Relaxed structures: Pm-3m PrHg(100) on Pca21 Bi2MoO6(100)

6 cells of PrHg(100) on 1 of Bi2MoO6(100), with [011] along [001]; the film is strained by +1.2% and −0.3% in the plane and −0.8% along its normal. The learned potential PET-MAD placed the film on the substrate, for up to three pairs of terminations. DFT then relaxed up to 6 Å on each side of the interface, with the rest of the substrate held and the rest of the film rigid, and the same atoms of each slab alone.

The interface (28 Bi, 24 Hg, 14 Mo, 84 O and 24 Pr atoms), relaxed in r2SCAN+rVV10:
174
Lattice="5.4732 0 0 0 16.1837 0 0 0 48" pbc="T T F"
O 1.624 3.781 6.967
O 3.43 8.178 7.074
O 3.705 16.052 7.165
O 3.981 12.137 7.346
O 0.824 13.597 7.647
O 3.804 5.355 7.676
Bi 5.026 7.144 7.806
Bi 5.065 1.064 8.209
O 0.509 10.443 8.233
Mo 2.658 4.096 8.278
Mo 5.419 12.181 8.297
Bi 2.826 14.689 8.496
Bi 2.803 9.565 8.581
O 3.338 2.436 8.675
O 1.557 4.737 9.513
O 1.487 16.095 9.497
O 4.358 8.046 9.627
O 1.954 12.257 9.607
O 1.628 8.136 9.719
O 4.222 16.116 9.816
O 4.722 12.564 9.926
O 4.208 4.489 10.163
O 0.53 2.418 10.532
O 3.418 10.359 10.819
Bi 2.562 1.271 10.894
Bi 0.109 9.263 11.031
Mo 2.841 12.104 11.105
Mo 0.1 4.115 11.162
Bi 2.722 6.794 11.161
Bi 5.439 14.885 11.275
O 3.192 13.905 11.483
O 0.62 5.869 11.578
O 2.038 3.732 12.248
O 1.507 11.815 12.231
O 1.528 0.029 12.39
O 4.361 8.111 12.412
O 4.282 0.02 12.53
O 1.613 8.12 12.519
O 4.769 3.781 12.718
O 4.203 11.854 12.815
O 3.339 5.826 13.546
O 0.512 13.889 13.476
Bi 2.755 14.916 13.734
Mo 2.839 4.055 13.8
Bi 0.076 6.828 13.753
Bi 2.813 9.356 13.943
Mo 0.102 12.129 13.896
Bi 0.018 1.268 13.962
O 3.249 2.294 14.22
O 0.602 10.358 14.15
O 1.467 4.33 14.881
O 2.032 12.403 14.978
O 4.35 8.064 15.177
O 1.545 16.163 15.166
O 1.613 8.064 15.256
O 4.282 16.163 15.267
O 4.769 12.403 15.455
O 4.203 4.33 15.552
O 0.512 2.294 16.213
O 3.339 10.358 16.283
Bi 2.755 1.268 16.471
Bi 0.076 9.356 16.49
Mo 2.839 12.129 16.538
Mo 0.102 4.055 16.633
Bi 2.813 6.828 16.68
Bi 0.018 14.916 16.699
O 0.602 5.826 16.887
O 3.249 13.889 16.957
O 1.467 11.854 17.618
O 2.032 3.781 17.715
O 1.545 0.02 17.903
O 4.35 8.12 17.914
O 4.282 0.02 18.004
O 1.613 8.12 17.993
O 4.769 3.781 18.192
O 4.203 11.854 18.289
O 3.339 5.826 19.02
O 0.512 13.889 18.95
Bi 0.076 6.828 19.227
Bi 2.755 14.916 19.209
Mo 2.839 4.055 19.275
Bi 0.018 1.268 19.436
Bi 2.813 9.356 19.417
Mo 0.102 12.129 19.37
O 0.602 10.358 19.625
O 3.249 2.294 19.694
O 1.467 4.33 20.355
O 2.032 12.403 20.452
O 4.43 8.132 20.607
O 1.502 16.152 20.681
O 4.263 16.167 20.681
O 1.735 8.062 20.846
O 4.727 12.474 20.907
O 4.183 4.444 20.966
O 0.327 2.301 21.707
O 3.494 10.406 21.835
Bi 2.79 1.264 21.978
Mo 0.158 4.083 22.033
Bi 2.995 6.617 21.959
Bi 0.074 9.449 21.95
Mo 2.871 12.17 21.999
Bi 0.061 15.035 22.07
O 0.838 5.824 22.234
O 3.058 14.02 22.358
O 1.528 11.818 23.172
O 4.257 0.14 23.278
O 4.679 8.009 23.355
O 1.542 16.126 23.416
O 1.861 3.64 23.53
O 4.541 4.217 23.587
O 4.342 12.333 23.725
O 2.618 6.207 24.255
Bi 2.964 14.914 24.44
Bi 0.268 6.422 24.569
Bi 3.231 9.311 24.718
Mo 2.974 4.298 24.754
Mo 0.229 11.899 24.762
Bi 0.025 1.175 25.453
O 1.458 13.287 25.518
O 1.396 10.621 25.766
O 3.566 2.862 25.973
O 1.614 4.805 26.142
O 4.251 5.409 26.073
O 1.698 15.948 26.153
O 0.72 7.661 26.312
O 4.866 12.237 26.618
Pr 2.685 6.746 27.081
Pr 2.707 11.976 27.123
Pr 5.439 9.538 27.217
Pr 0.167 14.493 27.167
Pr 5.393 3.922 27.341
Pr 2.802 1.231 27.442
Hg 0.091 1.128 29.259
Hg 2.683 9.345 29.337
Hg 2.781 14.605 29.321
Hg 2.677 3.94 29.52
Hg 0.035 6.585 29.482
Hg 0.115 12.005 29.584
Pr 2.746 1.192 31.248
Pr 2.757 6.639 31.187
Pr 5.467 9.271 31.23
Pr 2.795 11.981 31.216
Pr 0.017 14.742 31.172
Pr 5.453 3.874 31.257
Hg 0.009 1.207 33.104
Hg 2.745 3.905 33.104
Hg 0.009 6.602 33.104
Hg 2.745 9.299 33.104
Hg 0.009 11.996 33.104
Hg 2.745 14.694 33.104
Pr 2.745 1.207 35.001
Pr 0.009 3.905 35.001
Pr 2.745 6.602 35.001
Pr 0.009 9.299 35.001
Pr 2.745 11.996 35.001
Pr 0.009 14.694 35.001
Hg 0.014 1.208 36.993
Hg 2.751 3.906 36.993
Hg 0.014 6.603 36.993
Hg 2.751 9.3 36.993
Hg 0.014 11.997 36.993
Hg 2.751 14.695 36.993
Pr 2.748 1.196 38.959
Pr 0.012 3.894 38.959
Pr 2.748 6.591 38.959
Pr 0.012 9.288 38.959
Pr 2.748 11.986 38.959
Pr 0.012 14.683 38.959
Hg 0.01 1.194 40.755
Hg 2.747 3.891 40.755
Hg 0.01 6.588 40.755
Hg 2.747 9.286 40.755
Hg 0.01 11.983 40.755
Hg 2.747 14.68 40.755

The strained slab of Pm-3m PrHg(100) alone (24 Hg and 24 Pr atoms), relaxed in r2SCAN+rVV10:
48
Lattice="5.4732 0 0 0 16.1837 0 0 0 26.88" pbc="T T F"
Pr 2.856 1.272 7.021
Pr 0.117 3.972 7.02
Pr 2.851 6.672 7.021
Pr 0.114 9.37 7.023
Pr 2.856 12.063 7.025
Pr 0.121 14.757 7.023
Hg 0.119 1.274 8.667
Hg 2.854 3.972 8.665
Hg 0.114 6.67 8.667
Hg 2.85 9.366 8.674
Hg 0.119 12.064 8.678
Hg 2.858 14.762 8.674
Pr 2.853 1.279 10.657
Pr 0.116 3.973 10.656
Pr 2.851 6.668 10.657
Pr 0.115 9.365 10.659
Pr 2.853 12.065 10.659
Pr 0.117 14.765 10.659
Hg 0.115 1.277 12.515
Hg 2.852 3.975 12.515
Hg 0.115 6.672 12.515
Hg 2.852 9.369 12.515
Hg 0.115 12.066 12.515
Hg 2.852 14.764 12.515
Pr 2.852 1.277 14.412
Pr 0.115 3.975 14.412
Pr 2.852 6.672 14.412
Pr 0.115 9.369 14.412
Pr 2.852 12.066 14.412
Pr 0.115 14.764 14.412
Hg 0.121 1.278 16.404
Hg 2.857 3.975 16.404
Hg 0.121 6.673 16.404
Hg 2.857 9.37 16.404
Hg 0.121 12.067 16.404
Hg 2.857 14.764 16.404
Pr 2.855 1.266 18.371
Pr 0.118 3.964 18.371
Pr 2.855 6.661 18.371
Pr 0.118 9.358 18.371
Pr 2.855 12.056 18.371
Pr 0.118 14.753 18.371
Hg 0.117 1.264 20.166
Hg 2.853 3.961 20.166
Hg 0.117 6.658 20.166
Hg 2.853 9.356 20.166
Hg 0.117 12.053 20.166
Hg 2.853 14.75 20.166

The interface (28 Bi, 24 Hg, 14 Mo, 84 O and 24 Pr atoms), relaxed in r2SCAN+rVV10:
174
Lattice="5.4732 0 0 0 16.1837 0 0 0 48" pbc="T T F"
O 1.388 3.936 6.91
O 3.586 8.004 6.991
O 0.902 16.088 7.022
O 0.733 13.334 7.326
O 3.848 11.896 7.373
O 3.807 5.182 7.604
Bi 5.079 6.893 7.818
Bi 2.241 14.816 7.889
Mo 2.512 4.048 8.189
Mo 5.298 12.094 8.276
Bi 0.128 1.257 8.48
O 2.944 2.339 8.526
Bi 2.868 9.384 8.485
O 0.443 10.417 8.452
O 1.526 4.748 9.509
O 1.915 12.646 9.527
O 4.346 7.994 9.57
O 1.549 16.076 9.591
O 4.31 16.15 9.646
O 1.623 8.059 9.69
O 4.697 12.695 9.852
O 4.221 4.329 10.067
O 0.606 2.365 10.568
O 3.387 10.49 10.564
Bi 2.805 1.182 10.908
Bi 0.122 9.237 10.947
Mo 2.813 12.214 10.977
Mo 0.114 4.093 11.105
Bi 2.712 6.739 11.147
Bi 5.445 14.879 11.177
O 0.562 5.871 11.523
O 3.238 13.934 11.519
O 1.498 11.825 12.095
O 2.051 3.772 12.183
O 1.563 0.031 12.347
O 4.346 8.113 12.349
O 4.282 0.02 12.469
O 1.613 8.12 12.457
O 4.769 3.781 12.657
O 4.203 11.854 12.754
O 0.512 13.889 13.415
O 3.339 5.826 13.484
Mo 2.839 4.055 13.739
Bi 0.076 6.828 13.691
Bi 2.755 14.916 13.673
Mo 0.102 12.129 13.834
Bi 0.018 1.268 13.9
Bi 2.813 9.356 13.882
O 0.602 10.358 14.089
O 3.249 2.294 14.159
O 1.467 4.33 14.82
O 2.032 12.403 14.916
O 4.35 8.064 15.116
O 1.545 16.163 15.105
O 1.613 8.064 15.195
O 4.282 16.163 15.206
O 4.769 12.403 15.394
O 4.203 4.33 15.491
O 0.512 2.294 16.152
O 3.339 10.358 16.222
Bi 2.755 1.268 16.41
Bi 0.076 9.356 16.429
Mo 2.839 12.129 16.476
Mo 0.102 4.055 16.571
Bi 2.813 6.828 16.619
Bi 0.018 14.916 16.637
O 0.602 5.826 16.826
O 3.249 13.889 16.896
O 1.467 11.854 17.557
O 2.032 3.781 17.654
O 1.545 0.02 17.842
O 4.282 0.02 17.943
O 1.613 8.12 17.932
O 4.35 8.12 17.853
O 4.769 3.781 18.131
O 4.203 11.854 18.228
O 0.512 13.889 18.889
O 3.339 5.826 18.959
Bi 2.755 14.916 19.147
Mo 2.839 4.055 19.213
Bi 0.076 6.828 19.166
Mo 0.102 12.129 19.308
Bi 0.018 1.268 19.375
Bi 2.813 9.356 19.356
O 3.249 2.294 19.633
O 0.602 10.358 19.563
O 1.467 4.33 20.294
O 2.032 12.403 20.391
O 4.393 8.113 20.554
O 1.55 16.153 20.601
O 1.675 8.067 20.722
O 4.292 16.158 20.696
O 4.195 4.368 20.864
O 4.745 12.377 20.869
O 3.341 10.329 21.671
O 0.439 2.304 21.78
Bi 2.859 6.573 21.767
Bi 5.468 9.537 21.786
Bi 2.73 1.294 21.878
Mo 0.167 4.142 21.936
Mo 2.849 12.162 21.963
O 0.723 5.983 22.109
Bi 5.461 15.002 22.122
O 3.352 13.815 22.485
O 1.389 11.983 23.06
O 1.396 0.134 23.294
O 4.227 0.136 23.397
O 1.838 3.913 23.435
O 4.788 8.273 23.413
O 4.547 4.227 23.482
O 4.189 11.504 23.86
O 2.623 6.513 24.07
Bi 0.289 6.563 24.389
Bi 0.149 1.501 24.495
Bi 2.877 9.012 24.535
Mo 3.026 4.461 24.688
Mo 0.216 11.984 24.684
Bi 2.94 15.095 25.039
O 1.147 13.505 25.412
O 1.435 10.729 25.523
O 3.719 3.005 25.822
O 1.077 7.976 25.93
O 4.213 5.592 25.987
O 4.644 0.23 26.09
O 1.606 4.959 26.083
O 4.915 11.982 26.635
Pr 2.696 12.168 26.915
Pr 5.449 9.638 27.097
Pr 2.902 1.364 27.233
Pr 5.401 4.056 27.235
Pr 2.644 6.787 27.161
Pr 5.466 14.567 27.151
Hg 2.697 14.764 29.038
Hg 2.702 9.55 29.181
Hg 0.152 1.335 29.256
Hg 0.026 6.744 29.328
Hg 2.729 4.058 29.4
Hg 0.204 12.136 29.474
Pr 2.821 1.305 31.086
Pr 0.033 4.034 31.132
Pr 2.775 6.785 31.108
Pr 0.023 9.415 31.07
Pr 2.859 12.184 31.059
Pr 0.031 14.872 31.081
Hg 0.052 1.357 32.974
Hg 2.788 4.054 32.974
Hg 0.052 6.752 32.974
Hg 2.788 9.449 32.974
Hg 0.052 12.146 32.974
Hg 2.788 14.843 32.974
Pr 2.788 1.357 34.871
Pr 0.052 4.054 34.871
Pr 2.788 6.752 34.871
Pr 0.052 9.449 34.871
Pr 2.788 12.146 34.871
Pr 0.052 14.843 34.871
Hg 0.057 1.358 36.863
Hg 2.794 4.055 36.863
Hg 0.057 6.753 36.863
Hg 2.794 9.45 36.863
Hg 0.057 12.147 36.863
Hg 2.794 14.844 36.863
Pr 2.792 1.346 38.83
Pr 0.055 4.043 38.83
Pr 2.792 6.741 38.83
Pr 0.055 9.438 38.83
Pr 2.792 12.135 38.83
Pr 0.055 14.833 38.83
Hg 0.053 1.344 40.626
Hg 2.79 4.041 40.626
Hg 0.053 6.738 40.626
Hg 2.79 9.435 40.626
Hg 0.053 12.133 40.626
Hg 2.79 14.83 40.626
